Relaxed structures from a DFT study of these cases:
- bis(tert-butylimido)bis(dimethylamido)molybdenum adsorbed on bare C54-TiSi2(001)
- the reaction Mo(NtBu)2(NMe2)2 → Mo(NtBu)2(NMe2)* + NMe2* (Mo(NtBu)2(NMe2)2 = bis(tert-butylimido)bis(dimethylamido)molybdenum) on bare C54-TiSi2(001)
- the reaction Mo(NtBu)2(NMe2)2 → Mo(NtBu)(NMe2)2* + NtBu* (Mo(NtBu)2(NMe2)2 = bis(tert-butylimido)bis(dimethylamido)molybdenum) on bare C54-TiSi2(001)

They can include metastable forms and reference structures, such as a clean host or a free molecule. Learned potentials proposed many of the starting structures, and made any amorphous part.

A slab (C12H30MoN4Si64Ti32), relaxed in r2SCAN+rVV10 with the first 48 atoms held:
143
Lattice="12.5473 0 0 -1.763 12.492 0 0 0 30" pbc="T T F"
Si 4.962 0.254 6
Ti 2.242 0.781 6
Si 12.07 1.307 6
Si 9.447 1.816 6
Ti 6.727 2.342 6
Si 4.008 2.869 6
Si 1.384 3.377 6
Ti 11.212 3.904 6
Si 8.493 4.43 6
Si 5.869 4.939 6
Ti 3.15 5.465 6
Si 0.43 5.992 6
Si 10.354 6.5 6
Ti 7.634 7.027 6
Si 4.915 7.553 6
Si 2.292 8.062 6
Ti -0.428 8.588 6
Si 9.4 9.115 6
Si 6.776 9.623 6
Ti 4.057 10.15 6
Si 1.338 10.676 6
Si -1.286 11.184 6
Ti 8.542 11.711 6
Si 5.822 12.238 6
Ti 0 0 8.127
Si 9.828 0.527 8.127
Si 7.204 1.035 8.127
Ti 4.485 1.562 8.127
Si 1.765 2.088 8.127
Si 11.689 2.596 8.127
Ti 8.97 3.123 8.127
Si 6.25 3.65 8.127
Si 3.627 4.158 8.127
Ti 0.907 4.684 8.127
Si 10.735 5.211 8.127
Si 8.112 5.719 8.127
Ti 5.392 6.246 8.127
Si 2.673 6.773 8.127
Si 0.049 7.281 8.127
Ti 9.877 7.808 8.127
Si 7.158 8.334 8.127
Si 4.534 8.842 8.127
Ti 1.814 9.369 8.127
Si -0.905 9.896 8.127
Si 9.019 10.404 8.127
Ti 6.299 10.93 8.127
Si 3.58 11.457 8.127
Si 0.956 11.965 8.127
Si 3.579 0.52 10.242
Si 9.883 4.185 10.231
Si 1.807 5.824 10.228
Si 6.306 7.283 10.245
Ti 8.093 9.372 10.242
Si 5.375 9.909 10.248
Si 2.729 10.397 10.248
Ti 0.027 10.92 10.245
Si 9.872 11.409 10.247
Si 0.926 1.008 10.339
Ti 10.781 1.541 10.309
Si 8.039 2.096 10.251
Ti 2.655 3.109 10.251
Si -0.021 3.687 10.347
Ti 7.227 4.703 10.318
Si 4.528 5.078 10.283
Ti 11.65 6.244 10.296
Si 8.949 6.824 10.303
Si 0.878 8.339 10.31
Si 10.826 8.827 10.262
Si 7.247 11.928 10.268
Ti 6.259 0.05 10.362
Si 5.356 2.716 10.373
Ti 3.643 7.761 10.361
Si 1.896 4.53 12.158
Si 11.303 0.05 12.339
Ti 8.549 0.75 12.338
Si 2.93 1.515 12.319
Si 10.233 3.023 12.284
Ti 5.792 8.598 12.344
Si 3.036 9.246 12.332
Si 7.724 3.175 12.392
Ti 9.339 5.439 12.398
Si 4.327 6.151 12.368
Si 6.846 6.301 12.416
Si 11.102 7.584 12.353
Si 0.485 9.652 12.413
Ti 10.341 10.101 12.425
Si 7.618 10.632 12.422
Si 5.062 11.075 12.361
Ti 2.287 11.697 12.361
Si 5.612 1.625 12.502
Si 8.496 8.184 12.476
Si -0.439 12.115 12.45
Ti 0.421 2.399 12.589
Si -0.561 4.962 12.575
Ti 1.324 6.982 12.572
Ti 3.815 3.692 13.358
Mo 0.974 4.621 14.598
N 1.662 6.844 14.635
N 0.466 2.364 14.669
H 9.6 4.489 14.725
H 9.897 6.276 14.654
H 3.743 6.558 14.748
H 10.937 2.753 14.871
H 11.393 1.043 15.039
H 2.385 1.553 15
N 2.997 4.004 15.02
H -0.288 7.586 14.963
H 3.213 8.235 14.997
C 2.969 7.179 15.19
H 1.005 8.77 15.232
H 1.045 0.421 15.253
C 11.7 2.078 15.254
H 5.651 4.411 15.338
C 9.712 5.412 15.31
C 0.721 7.715 15.347
C 1.372 1.463 15.375
H 4.747 2.033 15.703
N -0.407 4.985 15.669
H 8.772 5.587 15.838
H 4.865 5.787 16.122
C 5.051 4.721 16.206
H 11.755 2.188 16.34
C 3.752 3.891 16.295
C 10.871 5.273 16.322
H 2.979 7.038 16.279
H 1.365 1.689 16.45
H 0.725 7.474 16.415
H 11.026 7.458 16.518
C 4.222 2.445 16.571
H 3.401 1.782 16.825
H 10.132 3.268 16.844
H 5.667 4.551 17.093
C 10.937 6.575 17.145
C 10.5 4.166 17.332
H 2.56 5.379 17.347
H 4.918 2.448 17.413
C 2.901 4.352 17.478
H 2.015 3.719 17.57
H 10.017 6.669 17.723
H -0.769 6.544 17.839
H 11.365 3.909 17.945
H 9.71 4.534 17.989
H 3.468 4.289 18.41

A slab (C12H30MoN4Si64Ti32), relaxed in r2SCAN+rVV10 with the first 48 atoms held:
143
Lattice="12.5473 0 0 -1.763 12.492 0 0 0 30" pbc="T T F"
Si 4.962 0.254 6
Ti 2.242 0.781 6
Si 12.07 1.307 6
Si 9.447 1.816 6
Ti 6.727 2.342 6
Si 4.008 2.869 6
Si 1.384 3.377 6
Ti 11.212 3.904 6
Si 8.493 4.43 6
Si 5.869 4.939 6
Ti 3.15 5.465 6
Si 0.43 5.992 6
Si 10.354 6.5 6
Ti 7.634 7.027 6
Si 4.915 7.553 6
Si 2.292 8.062 6
Ti -0.428 8.588 6
Si 9.4 9.115 6
Si 6.776 9.623 6
Ti 4.057 10.15 6
Si 1.338 10.676 6
Si -1.286 11.184 6
Ti 8.542 11.711 6
Si 5.822 12.238 6
Ti 0 0 8.127
Si 9.828 0.527 8.127
Si 7.204 1.035 8.127
Ti 4.485 1.562 8.127
Si 1.765 2.088 8.127
Si 11.689 2.596 8.127
Ti 8.97 3.123 8.127
Si 6.25 3.65 8.127
Si 3.627 4.158 8.127
Ti 0.907 4.684 8.127
Si 10.735 5.211 8.127
Si 8.112 5.719 8.127
Ti 5.392 6.246 8.127
Si 2.673 6.773 8.127
Si 0.049 7.281 8.127
Ti 9.877 7.808 8.127
Si 7.158 8.334 8.127
Si 4.534 8.842 8.127
Ti 1.814 9.369 8.127
Si -0.905 9.896 8.127
Si 9.019 10.404 8.127
Ti 6.299 10.93 8.127
Si 3.58 11.457 8.127
Si 0.956 11.965 8.127
Ti 6.283 0 10.242
Si 8.061 2.06 10.25
Si 9.865 4.205 10.243
Si 4.496 5.165 10.242
Si 6.3 7.309 10.25
Ti 8.078 9.369 10.243
Si 2.71 10.437 10.245
Si 9.889 11.424 10.246
Si 3.537 0.556 10.258
Si 0.901 1.09 10.286
Ti 10.747 1.561 10.334
Si 5.424 2.545 10.303
Ti 2.699 3.125 10.27
Si -0.02 3.667 10.336
Ti 7.181 4.685 10.348
Si 1.834 5.702 10.336
Ti 11.663 6.244 10.269
Si 8.938 6.824 10.304
Ti 3.614 7.808 10.334
Si 0.913 8.279 10.286
Si 10.825 8.812 10.259
Si 5.353 9.942 10.279
Ti 0.026 10.931 10.312
Si 7.244 11.92 10.279
Si 11.238 0.015 12.349
Si 3.26 1.803 12.343
Si 10.19 3.068 12.308
Si 4.171 6.301 12.308
Si 11.102 7.565 12.344
Si 3.123 9.354 12.348
Ti 8.574 0.723 12.368
Si 7.661 3.137 12.387
Ti 5.041 3.886 12.434
Ti 9.32 5.483 12.435
Si 6.7 6.232 12.387
Ti 5.787 8.646 12.368
Si 0.562 9.483 12.362
Ti 10.394 10.112 12.384
Ti 2.205 11.749 12.384
Si -0.51 12.379 12.362
Si 5.853 1.171 12.467
Si 2.302 4.388 12.46
Si -0.486 4.982 12.459
Si 8.508 8.198 12.467
Si 7.673 10.564 12.46
Si 4.925 11.298 12.46
Ti 0.457 2.432 12.588
Ti 1.358 6.938 12.589
H 4.604 3.051 14.638
H 9.756 6.319 14.638
N 0.373 2.43 14.659
H 9.422 4.529 14.689
H 4.941 4.841 14.69
N 1.441 6.94 14.659
Mo 0.907 4.685 14.753
H 10.837 2.721 14.859
H 3.525 6.648 14.86
H 11.366 1.028 14.995
H 2.345 1.75 14.959
H -0.53 7.62 14.959
H 2.996 8.341 14.997
H 1.094 0.516 15.205
C 11.626 2.072 15.234
C 2.735 7.297 15.235
H 0.721 8.853 15.208
C 1.344 1.578 15.346
C 4.836 3.918 15.279
C 9.525 5.452 15.278
C 0.471 7.791 15.347
N 2.447 4.343 15.645
N -0.634 5.027 15.644
H 5.793 3.722 15.769
H 8.568 5.645 15.768
H 11.669 2.164 16.324
C 3.696 4.089 16.315
C 10.665 5.281 16.314
H 2.692 7.203 16.324
H 1.334 1.795 16.418
H 0.48 7.572 16.419
H 3.558 1.911 16.576
H 10.804 7.459 16.575
H 9.954 3.247 16.75
H 4.409 6.122 16.75
C 3.65 2.81 17.178
C 10.711 6.559 17.178
C 10.275 4.14 17.279
C 4.087 5.23 17.279
H 4.574 2.733 17.754
H 9.786 6.637 17.753
H 2.812 2.857 17.875
H 11.122 3.887 17.919
H 9.449 4.469 17.912
H 4.913 4.9 17.912
H 3.241 5.483 17.919
H 11.548 6.512 17.875

A slab (C12H30MoN4Si64Ti32), relaxed in r2SCAN+rVV10 with the first 48 atoms held:
143
Lattice="12.5473 0 0 -1.763 12.492 0 0 0 30" pbc="T T F"
Si 4.962 0.254 6
Ti 2.242 0.781 6
Si 12.07 1.307 6
Si 9.447 1.816 6
Ti 6.727 2.342 6
Si 4.008 2.869 6
Si 1.384 3.377 6
Ti 11.212 3.904 6
Si 8.493 4.43 6
Si 5.869 4.939 6
Ti 3.15 5.465 6
Si 0.43 5.992 6
Si 10.354 6.5 6
Ti 7.634 7.027 6
Si 4.915 7.553 6
Si 2.292 8.062 6
Ti -0.428 8.588 6
Si 9.4 9.115 6
Si 6.776 9.623 6
Ti 4.057 10.15 6
Si 1.338 10.676 6
Si -1.286 11.184 6
Ti 8.542 11.711 6
Si 5.822 12.238 6
Ti 0 0 8.127
Si 9.828 0.527 8.127
Si 7.204 1.035 8.127
Ti 4.485 1.562 8.127
Si 1.765 2.088 8.127
Si 11.689 2.596 8.127
Ti 8.97 3.123 8.127
Si 6.25 3.65 8.127
Si 3.627 4.158 8.127
Ti 0.907 4.684 8.127
Si 10.735 5.211 8.127
Si 8.112 5.719 8.127
Ti 5.392 6.246 8.127
Si 2.673 6.773 8.127
Si 0.049 7.281 8.127
Ti 9.877 7.808 8.127
Si 7.158 8.334 8.127
Si 4.534 8.842 8.127
Ti 1.814 9.369 8.127
Si -0.905 9.896 8.127
Si 9.019 10.404 8.127
Ti 6.299 10.93 8.127
Si 3.58 11.457 8.127
Si 0.956 11.965 8.127
Ti 7.162 4.689 10.219
Si 1.821 5.74 10.239
Ti 3.612 7.803 10.243
Si 10.784 8.845 10.248
Ti 6.236 0 10.343
Si 3.541 0.52 10.26
Si 0.898 1.1 10.309
Ti 10.758 1.541 10.271
Si 8.047 2.085 10.332
Si 5.405 2.618 10.251
Ti 2.712 3.13 10.334
Si -0.006 3.583 10.281
Si 9.895 4.169 10.294
Si 4.446 5.259 10.279
Ti -0.859 6.248 10.281
Si 8.975 6.706 10.287
Si 6.347 7.242 10.281
Si 0.882 8.355 10.258
Ti 8.101 9.353 10.341
Si 5.403 9.874 10.257
Si 2.757 10.35 10.276
Ti 0.011 10.942 10.294
Si 9.834 11.508 10.283
Si 7.173 12.078 10.283
Si 10.33 2.85 12.332
Si 7.606 3.448 12.345
Si -0.377 4.825 12.279
Ti 10.279 10.146 12.334
Si 7.612 10.925 12.314
Ti 2.351 11.673 12.35
Si -0.631 12.33 12.338
Si 5.724 1.52 12.381
Si 3.183 1.593 12.403
Ti 4.853 3.936 12.365
Si 2.19 4.643 12.357
Si 6.653 5.935 12.387
Ti 1.313 7.043 12.368
Si 11.189 7.729 12.366
Si 8.627 7.82 12.393
Ti 5.915 8.551 12.385
Si 0.613 9.579 12.367
Si 5.069 10.983 12.385
Si 4.03 6.619 12.465
Si 3.202 8.995 12.461
Ti 9.474 5.318 12.613
Si 11.189 0.19 12.828
Ti 8.509 0.946 12.783
Ti 0.38 2.376 12.786
Mo 10.624 1.943 14.547
N 9.878 4.336 14.574
N 8.725 1.272 14.738
N 0.025 2.468 14.742
H 11.822 5.113 14.745
N 9.538 12.267 14.743
H 7.646 11.361 14.83
H 0.82 0.12 14.894
H 7.862 3.871 14.915
H 6.149 2.002 15.084
H 2.037 4.336 15.123
H 10.547 6.281 15.132
H 9.002 10.245 15.065
H -1.419 10.921 15.117
H 4.938 11.928 15.114
H 2.619 1.807 15.18
C 10.848 5.222 15.214
H 8.267 5.56 15.247
C 8.632 4.52 15.316
C 8.629 11.26 15.274
C 10.843 11.968 15.315
C 7.904 1.039 15.957
C 6.681 1.979 16.038
C 0.815 2.747 15.971
C 1.387 4.177 15.988
H 0.622 4.945 15.99
C 5.534 12.115 16.011
C 2.061 1.845 16.12
H 6.274 11.325 16.101
H 6.948 2.993 16.318
H 10.947 5.007 16.288
H 1.825 0.83 16.426
H 8.769 4.308 16.388
H 8.538 11.353 16.362
H 10.823 12.098 16.403
H 5.991 1.603 16.797
H 2.72 2.266 16.882
H 1.99 4.31 16.889
H 4.871 12.039 16.876
H 9.613 0.586 17.236
C 8.768 1.275 17.202
H 12.069 1.536 17.234
H 9.157 2.297 17.207
C -0.084 2.555 17.199
H 11.619 3.249 17.176
H 8.185 1.138 18.117
H 0.467 2.732 18.126

A slab (C12H30MoN4Si64Ti32), relaxed in r2SCAN+rVV10 with the first 48 atoms held:
143
Lattice="12.5473 0 0 -1.763 12.492 0 0 0 30" pbc="T T F"
Si 4.962 0.254 6
Ti 2.242 0.781 6
Si 12.07 1.307 6
Si 9.447 1.816 6
Ti 6.727 2.342 6
Si 4.008 2.869 6
Si 1.384 3.377 6
Ti 11.212 3.904 6
Si 8.493 4.43 6
Si 5.869 4.939 6
Ti 3.15 5.465 6
Si 0.43 5.992 6
Si 10.354 6.5 6
Ti 7.634 7.027 6
Si 4.915 7.553 6
Si 2.292 8.062 6
Ti -0.428 8.588 6
Si 9.4 9.115 6
Si 6.776 9.623 6
Ti 4.057 10.15 6
Si 1.338 10.676 6
Si -1.286 11.184 6
Ti 8.542 11.711 6
Si 5.822 12.238 6
Ti 0 0 8.127
Si 9.828 0.527 8.127
Si 7.204 1.035 8.127
Ti 4.485 1.562 8.127
Si 1.765 2.088 8.127
Si 11.689 2.596 8.127
Ti 8.97 3.123 8.127
Si 6.25 3.65 8.127
Si 3.627 4.158 8.127
Ti 0.907 4.684 8.127
Si 10.735 5.211 8.127
Si 8.112 5.719 8.127
Ti 5.392 6.246 8.127
Si 2.673 6.773 8.127
Si 0.049 7.281 8.127
Ti 9.877 7.808 8.127
Si 7.158 8.334 8.127
Si 4.534 8.842 8.127
Ti 1.814 9.369 8.127
Si -0.905 9.896 8.127
Si 9.019 10.404 8.127
Ti 6.299 10.93 8.127
Si 3.58 11.457 8.127
Si 0.956 11.965 8.127
Si 5.409 2.593 10.244
Si 1.9 5.741 10.249
Si 6.324 7.322 10.247
Si 0.897 8.32 10.223
Ti 8.071 9.368 10.216
Si 5.342 9.903 10.249
Si 9.863 11.405 10.232
Si 3.547 0.538 10.342
Si 0.895 1.113 10.319
Ti 10.712 1.566 10.294
Si 8.052 2.079 10.251
Si -0.1 3.574 10.257
Si 9.906 4.178 10.306
Ti 7.174 4.702 10.337
Si 4.44 5.213 10.304
Si 8.94 6.825 10.295
Ti 3.592 7.83 10.311
Si 10.792 8.849 10.268
Si 2.722 10.466 10.302
Ti 0.023 10.929 10.282
Si 7.237 11.91 10.267
Ti 4.535 12.485 10.251
Ti 2.693 3.132 10.38
Ti -0.853 6.203 10.369
Si 1.062 4.53 12.133
Si 11.159 0.07 12.254
Ti 8.529 0.722 12.34
Si 5.755 1.363 12.284
Si 0.583 9.491 12.256
Si 5.051 11.13 12.33
Si -0.543 12.239 12.322
Si 10.22 3.057 12.431
Si 7.722 3.167 12.401
Ti 5.113 3.922 12.379
Ti 9.292 5.512 12.41
Si 6.563 6.202 12.369
Si 4.015 6.348 12.414
Ti 1.359 7.079 12.389
Si 11.16 7.747 12.397
Si 8.506 8.19 12.436
Ti 5.817 8.629 12.39
Si 3.12 9.28 12.392
Si 7.662 10.59 12.398
Ti 10.385 10.197 12.512
Si 3.248 1.941 12.638
Ti 0.299 2.096 12.744
Ti 2.198 11.801 12.66
Si 11.744 5.613 13.083
Mo 2.096 0.59 14.392
N -1.129 11.092 14.398
N 3.441 2.481 14.485
H 1.894 3.913 14.487
N 1.965 11.908 14.624
N 0.483 1.799 14.671
H 0.469 9.743 14.674
H 9.672 12.215 14.727
H 5.267 1.496 14.795
H 3.501 4.572 14.81
H 5.372 3.265 14.914
C 2.837 3.716 14.984
H 9.47 10.47 14.992
H 4.628 11.602 15.022
H 10.405 1.894 15.133
C 4.742 2.379 15.133
H -1.117 9.089 15.115
H 3.099 9.462 15.114
C -0.489 9.993 15.121
C 10.162 11.325 15.103
H 11.657 4.138 15.3
C -0.149 2.209 15.948
C 2.628 11.45 15.873
C 4.111 11.871 15.946
H 0.704 4.246 16.045
C 2.656 9.915 16.005
H 6.01 0.441 16.127
C 10.935 1.724 16.075
H 2.668 3.637 16.063
C -0.251 3.737 16.088
H 4.632 2.35 16.224
H 1.673 9.481 16.161
H -0.319 10.265 16.173
H 10.332 11.44 16.184
H 10.852 0.677 16.348
H 4.596 11.341 16.769
H 10.431 2.304 16.851
H 3.273 9.642 16.863
H 11.832 3.979 17.048
H 0.727 0.554 17.055
H 3.65 0.63 17.054
C 0.663 1.645 17.119
H 1.677 2.053 17.125
H 0.863 11.676 17.13
C 1.896 12.03 17.089
H 2.382 11.732 18.021
H 0.202 1.889 18.079

A slab (C12H30MoN4Si64Ti32), relaxed in r2SCAN+rVV10 with the first 48 atoms held:
143
Lattice="12.5473 0 0 -1.763 12.492 0 0 0 30" pbc="T T F"
Si 4.962 0.254 6
Ti 2.242 0.781 6
Si 12.07 1.307 6
Si 9.447 1.816 6
Ti 6.727 2.342 6
Si 4.008 2.869 6
Si 1.384 3.377 6
Ti 11.212 3.904 6
Si 8.493 4.43 6
Si 5.869 4.939 6
Ti 3.15 5.465 6
Si 0.43 5.992 6
Si 10.354 6.5 6
Ti 7.634 7.027 6
Si 4.915 7.553 6
Si 2.292 8.062 6
Ti -0.428 8.588 6
Si 9.4 9.115 6
Si 6.776 9.623 6
Ti 4.057 10.15 6
Si 1.338 10.676 6
Si -1.286 11.184 6
Ti 8.542 11.711 6
Si 5.822 12.238 6
Ti 0 0 8.127
Si 9.828 0.527 8.127
Si 7.204 1.035 8.127
Ti 4.485 1.562 8.127
Si 1.765 2.088 8.127
Si 11.689 2.596 8.127
Ti 8.97 3.123 8.127
Si 6.25 3.65 8.127
Si 3.627 4.158 8.127
Ti 0.907 4.684 8.127
Si 10.735 5.211 8.127
Si 8.112 5.719 8.127
Ti 5.392 6.246 8.127
Si 2.673 6.773 8.127
Si 0.049 7.281 8.127
Ti 9.877 7.808 8.127
Si 7.158 8.334 8.127
Si 4.534 8.842 8.127
Ti 1.814 9.369 8.127
Si -0.905 9.896 8.127
Si 9.019 10.404 8.127
Ti 6.299 10.93 8.127
Si 3.58 11.457 8.127
Si 0.956 11.965 8.127
Si 0.893 1.05 10.247
Si 8.058 2.04 10.236
Ti 11.649 6.248 10.238
Si 6.298 7.342 10.234
Ti 8.091 9.369 10.234
Si 2.704 10.44 10.221
Si 9.875 11.405 10.247
Ti 6.251 0.025 10.264
Si 3.541 0.583 10.273
Ti 10.757 1.549 10.33
Si 5.429 2.606 10.298
Si -0.059 3.704 10.266
Si 9.863 4.172 10.254
Ti 7.194 4.696 10.337
Si 4.487 5.193 10.329
Si 1.85 5.691 10.311
Si 8.93 6.831 10.282
Si 0.887 8.31 10.259
Si 10.828 8.795 10.281
Si 5.365 9.943 10.281
Ti 0.028 10.922 10.299
Si 7.25 11.917 10.282
Ti 2.663 3.111 10.367
Ti 3.606 7.788 10.406
Ti 0.273 2.326 12.34
Si 7.776 3.136 12.313
Si 6.616 6.254 12.309
Si 3.185 9.4 12.299
Ti 2.206 11.747 12.35
Si -0.445 12.392 12.344
Si 11.305 0.022 12.373
Ti 8.63 0.734 12.38
Si 5.636 1.329 12.398
Si 10.252 3.082 12.407
Si -0.486 5 12.429
Ti 9.321 5.488 12.355
Ti 1.317 7.021 12.405
Si 11.152 7.435 12.428
Si 8.559 8.155 12.438
Ti 5.877 8.693 12.388
Si 0.607 9.509 12.361
Ti 10.435 10.099 12.386
Si 7.757 10.578 12.446
Si 5.045 11.266 12.404
Si 2.105 4.472 12.471
Si 3.051 1.829 12.64
Ti 5.198 3.978 12.596
Si 4.087 6.432 12.658
H 0.701 3.063 14.319
H 0.861 1.241 14.545
N 2.7 2.34 14.457
N 3.882 6.861 14.534
N 5.169 4.035 14.588
Mo 3.292 4.683 14.601
H 1.773 7.231 14.589
H 2.816 8.709 14.619
H 7.997 4.243 14.704
C 1.276 2.235 14.782
H 5.942 6.904 14.942
C 2.729 7.661 14.937
H 5.165 8.512 14.88
H 6.806 1.948 14.983
H 4.456 1.399 15.097
C 5.043 7.454 15.191
H 7.222 5.73 15.269
H 2.988 0.434 15.352
C 3.411 1.45 15.383
C 7.407 4.686 15.512
C 6.112 3.879 15.729
H 1.117 2.403 15.846
H -0.325 5.609 15.844
C 6.564 2.422 15.937
N 2.209 4.814 16.014
H 2.641 7.639 16.024
H -0.417 3.893 16.246
H 4.919 7.471 16.28
H 3.329 1.829 16.406
H 5.805 1.83 16.444
H 8.013 4.652 16.421
H 7.461 2.407 16.561
C -0.161 4.878 16.64
C 5.467 4.352 17.038
H 5.205 5.41 16.995
C 1.295 4.939 17.126
H 4.552 3.79 17.229
H 1.134 7.111 17.249
H 11.702 5.099 17.464
H 1.462 2.832 17.704
C 1.506 6.281 17.849
H 6.154 4.198 17.873
C 1.571 3.823 18.147
H 2.565 6.436 18.064
H 2.586 3.912 18.537
H 0.957 6.282 18.793
H 0.871 3.897 18.983

A slab (C12H30MoN4Si64Ti32), relaxed in r2SCAN+rVV10 with the first 48 atoms held:
143
Lattice="12.5473 0 0 -1.763 12.492 0 0 0 30" pbc="T T F"
Si 4.962 0.254 6
Ti 2.242 0.781 6
Si 12.07 1.307 6
Si 9.447 1.816 6
Ti 6.727 2.342 6
Si 4.008 2.869 6
Si 1.384 3.377 6
Ti 11.212 3.904 6
Si 8.493 4.43 6
Si 5.869 4.939 6
Ti 3.15 5.465 6
Si 0.43 5.992 6
Si 10.354 6.5 6
Ti 7.634 7.027 6
Si 4.915 7.553 6
Si 2.292 8.062 6
Ti -0.428 8.588 6
Si 9.4 9.115 6
Si 6.776 9.623 6
Ti 4.057 10.15 6
Si 1.338 10.676 6
Si -1.286 11.184 6
Ti 8.542 11.711 6
Si 5.822 12.238 6
Ti 0 0 8.127
Si 9.828 0.527 8.127
Si 7.204 1.035 8.127
Ti 4.485 1.562 8.127
Si 1.765 2.088 8.127
Si 11.689 2.596 8.127
Ti 8.97 3.123 8.127
Si 6.25 3.65 8.127
Si 3.627 4.158 8.127
Ti 0.907 4.684 8.127
Si 10.735 5.211 8.127
Si 8.112 5.719 8.127
Ti 5.392 6.246 8.127
Si 2.673 6.773 8.127
Si 0.049 7.281 8.127
Ti 9.877 7.808 8.127
Si 7.158 8.334 8.127
Si 4.534 8.842 8.127
Ti 1.814 9.369 8.127
Si -0.905 9.896 8.127
Si 9.019 10.404 8.127
Ti 6.299 10.93 8.127
Si 3.58 11.457 8.127
Si 0.956 11.965 8.127
Ti 6.283 0.002 10.242
Si 8.074 2.045 10.248
Si 9.873 4.195 10.245
Si 4.481 5.176 10.228
Ti 8.078 9.367 10.241
Si 9.887 11.421 10.25
Si 3.53 0.579 10.264
Si 0.902 1.096 10.289
Ti 10.752 1.557 10.332
Si 5.425 2.538 10.279
Ti 2.689 3.133 10.275
Si -0.027 3.671 10.34
Ti 11.663 6.242 10.252
Si 8.934 6.826 10.297
Si 6.297 7.315 10.254
Ti 3.608 7.81 10.34
Si 0.915 8.27 10.281
Si 10.826 8.796 10.27
Si 5.354 9.945 10.28
Si 2.707 10.438 10.251
Ti 0.027 10.928 10.324
Si 7.248 11.915 10.279
Ti 7.178 4.686 10.351
Si 1.839 5.684 10.361
Si 10.205 3.061 12.322
Si 4.137 6.272 12.309
Si 11.244 0.013 12.363
Ti 8.58 0.709 12.369
Si 3.304 1.875 12.383
Si 7.693 3.116 12.383
Ti 5.1 3.894 12.363
Si -0.511 5.013 12.435
Ti 9.29 5.473 12.411
Si 6.654 6.235 12.401
Si 11.093 7.514 12.371
Ti 5.785 8.657 12.367
Si 3.141 9.379 12.374
Si 0.592 9.457 12.362
Ti 10.414 10.104 12.38
Ti 2.182 11.764 12.372
Si -0.524 12.39 12.366
Si 5.848 1.19 12.466
Si 8.511 8.186 12.459
Si 7.706 10.544 12.471
Si 4.897 11.323 12.472
Ti 0.462 2.423 12.588
Si 2.422 4.288 12.591
Ti 1.363 6.943 12.594
H 9.507 6.283 14.536
N 0.389 2.517 14.708
H 9.287 4.476 14.693
N 1.574 6.805 14.693
H 10.829 2.624 14.918
H 3.585 6.153 14.904
H 3.368 7.923 14.893
Mo 0.771 4.711 14.988
H -0.259 7.816 14.986
H 1.334 0.65 15.072
H 11.515 0.998 15.116
H 2.435 2.045 15.05
C 9.333 5.436 15.223
C 2.935 6.967 15.224
C 1.444 1.706 15.348
C 11.676 2.066 15.318
H 1.183 8.804 15.275
C 0.748 7.804 15.395
N 11.73 5.129 15.624
H 8.366 5.603 15.701
H 10.645 7.596 16.203
C 10.473 5.422 16.259
H 2.912 6.973 16.317
H 1.354 1.789 16.432
H 11.712 2.206 16.405
N 1.861 4.475 16.365
H 0.693 7.574 16.465
H 9.963 3.396 16.895
C 10.518 6.801 16.936
H 4.316 3.796 17.138
C 10.165 4.369 17.336
H 4.209 5.553 17.305
H 9.574 6.97 17.459
C 2.35 4.489 17.721
C 3.881 4.604 17.728
H 11.332 6.853 17.659
H 9.285 4.677 17.904
H 2.488 2.332 18.016
H 11.008 4.276 18.023
H 1.987 6.615 18.067
H 0.883 3.011 18.358
C 1.958 3.185 18.437
H 0.624 5.562 18.467
C 1.711 5.652 18.494
H 4.261 4.533 18.751
H 2.222 3.261 19.494
H 2.039 5.634 19.536
